Relaxed structures: CdS0.25Te0.75/CdSe0.375Te0.625 on CdSe0.375Te0.625(001)

Each layer is strained to the substrate's lattice, and an alloy is one quasirandom cell.

Bulk CdS0.25Te0.75, strained in its (001) plane (16 Cd, 4 S and 12 Te atoms), relaxed in r2SCAN+rVV10:
32
Lattice="9.0128 0 0 0 9.0128 0 0 0 12.6529" pbc="T T T"
Cd 0.01 4.337 0.65
Cd 4.491 4.326 0.695
Cd 0.149 0.166 0.795
Cd 4.348 0.175 0.833
S 2.226 0.096 2.319
Te 6.776 0.087 2.303
Te 2.228 4.444 2.348
Te 6.78 4.425 2.324
Cd 2.237 6.936 3.722
Cd 2.104 2.11 3.935
Cd 6.766 6.771 3.86
Cd 6.926 2.243 4.087
S 0.046 2.23 5.494
Te 4.478 2.231 5.469
Te 0.036 6.78 5.497
Te 4.465 6.781 5.475
Cd 0.002 0.164 7.017
Cd 0.017 4.338 6.985
Cd 4.495 4.488 7.124
Cd 4.512 0.016 7.162
Te 2.217 0.092 8.749
Te 2.217 4.406 8.747
Te 6.801 0.09 8.756
Te 6.796 4.413 8.752
Cd 2.239 6.753 10.243
Cd 6.773 6.769 10.288
Cd 2.259 2.248 10.563
Cd 6.753 2.232 10.592
S 0.022 2.211 11.888
S 4.482 2.211 11.905
Te 0.022 6.792 11.935
Te 4.482 6.79 11.934

Bulk CdSe0.375Te0.625, strained in its (001) plane (CdSe0.375Te0.625), relaxed in r2SCAN+rVV10:
{"group": "Pm", "cell": {"a": 9.013, "b": 9.013, "c": 12.73, "beta": 90.0}, "sites": [["Cd", "1a", 0.2511, 0, 0.3121], ["Cd", "1a", 0.2615, 0, 0.8176], ["Cd", "1a", 0.7387, 0, 0.8207], ["Cd", "1a", 0.7499, 0, 0.3258], ["Cd", "1b", 0.2499, 0.5, 0.8083], ["Cd", "1b", 0.2607, 0.5, 0.3041], ["Cd", "1b", 0.7382, 0.5, 0.3172], ["Cd", "1b", 0.7496, 0.5, 0.8121], ["Cd", "2c", 0.0007, 0.2384, 0.5551], ["Cd", "2c", 0.0115, 0.2496, 0.0743], ["Cd", "2c", 0.489, 0.2389, 0.0654], ["Cd", "2c", 0.4989, 0.2496, 0.5466], ["Se", "1a", 0.0051, 0, 0.4319], ["Se", "1a", 0.4954, 0, 0.4327], ["Se", "1a", 0.4971, 0, 0.9424], ["Se", "1b", 0.4944, 0.5, 0.4331], ["Se", "2c", 0.2545, 0.2462, 0.1932], ["Te", "1a", 0.003, 0, 0.9419], ["Te", "1b", 0.0029, 0.5, 0.9424], ["Te", "1b", 0.0044, 0.5, 0.4327], ["Te", "1b", 0.4967, 0.5, 0.9425], ["Te", "2c", 0.2538, 0.2457, 0.6825], ["Te", "2c", 0.746, 0.2459, 0.6829], ["Te", "2c", 0.7462, 0.246, 0.1914]]}

A superlattice of the two layers (48 Cd, 6 S, 11 Se and 31 Te atoms), relaxed in r2SCAN:
96
Lattice="9.0128 0 0 0 9.0128 0 0 0 38.074" pbc="T T T"
Cd 0.044 4.429 0.602
Cd 4.454 4.47 0.627
Cd 4.319 0.043 0.78
Cd 0.185 0.07 0.771
Te 6.773 0.04 2.234
Te 6.773 4.461 2.239
S 2.235 0.051 2.325
Te 2.231 4.478 2.341
Cd 2.232 6.928 3.77
Cd 2.114 2.112 3.897
Cd 6.768 6.762 3.854
Cd 6.911 2.244 3.982
S 0.025 2.228 5.439
Te 4.491 2.23 5.436
Te 0.019 6.775 5.519
Te 4.479 6.778 5.493
Cd 9.008 0.183 7.007
Cd 0.011 4.313 6.979
Cd 4.495 4.471 7.124
Cd 4.513 0.031 7.161
Te 2.214 0.097 8.756
Te 6.8 0.095 8.763
Te 2.214 4.405 8.753
Te 6.795 4.407 8.758
Cd 2.24 6.756 10.263
Cd 6.77 6.766 10.292
Cd 6.748 2.232 10.608
Cd 2.258 2.251 10.587
S 0.012 2.218 11.917
S 4.488 2.219 11.937
Te 0.013 6.788 11.957
Te 4.49 6.789 11.965
Cd 9.001 4.338 13.349
Cd 4.515 4.328 13.401
Cd 0.116 0.165 13.475
Cd 4.374 0.18 13.524
S 2.221 0.114 14.975
Te 6.78 0.099 15.049
Te 2.227 4.439 15.024
Te 6.784 4.41 15.074
Cd 2.238 6.952 16.355
Cd 2.096 2.109 16.62
Cd 6.765 6.771 16.606
Cd 6.953 2.239 16.88
Te 4.443 2.22 18.195
Te 0.085 6.79 18.184
Te 4.419 6.797 18.164
S 0.103 2.22 18.266
Cd 0.148 4.378 19.706
Cd 0.114 0.12 19.781
Cd 4.36 4.502 19.81
Cd 4.401 0.009 19.897
Te 6.782 4.471 21.281
Se 2.23 0.034 21.426
Te 6.789 0.035 21.373
Se 2.229 4.473 21.396
Cd 2.288 6.753 22.826
Cd 2.261 2.261 22.927
Cd 6.717 6.729 22.944
Cd 6.76 2.285 23.051
Se 0.033 2.26 24.449
Se 4.478 2.26 24.443
Se 4.475 6.755 24.396
Te 0.03 6.752 24.516
Cd 4.499 4.522 25.892
Cd 4.501 8.999 25.884
Cd 0.005 0.124 26.041
Cd 0.006 4.382 26.053
Te 2.302 0.038 27.652
Te 6.712 0.04 27.655
Te 2.303 4.467 27.653
Te 6.711 4.468 27.657
Cd 2.251 6.756 29.268
Cd 6.761 6.761 29.297
Cd 2.355 2.256 29.386
Cd 6.656 2.254 29.419
Te 0.019 2.263 30.982
Se 4.486 2.265 30.979
Te 0.019 6.747 30.979
Te 4.488 6.75 30.972
Cd 4.422 0.098 32.524
Cd 4.445 4.41 32.565
Cd 0.071 4.506 32.698
Cd 0.098 9.009 32.656
Se 2.306 0.031 34.148
Te 6.719 0.032 34.161
Se 2.304 4.476 34.168
Te 6.716 4.477 34.252
Cd 2.392 6.765 35.569
Cd 2.271 2.248 35.668
Cd 6.599 6.806 35.839
Cd 6.751 2.207 35.931
Se 0.085 2.204 37.228
Te 0.071 6.804 37.184
Se 4.425 2.212 37.272
Se 4.405 6.8 37.336
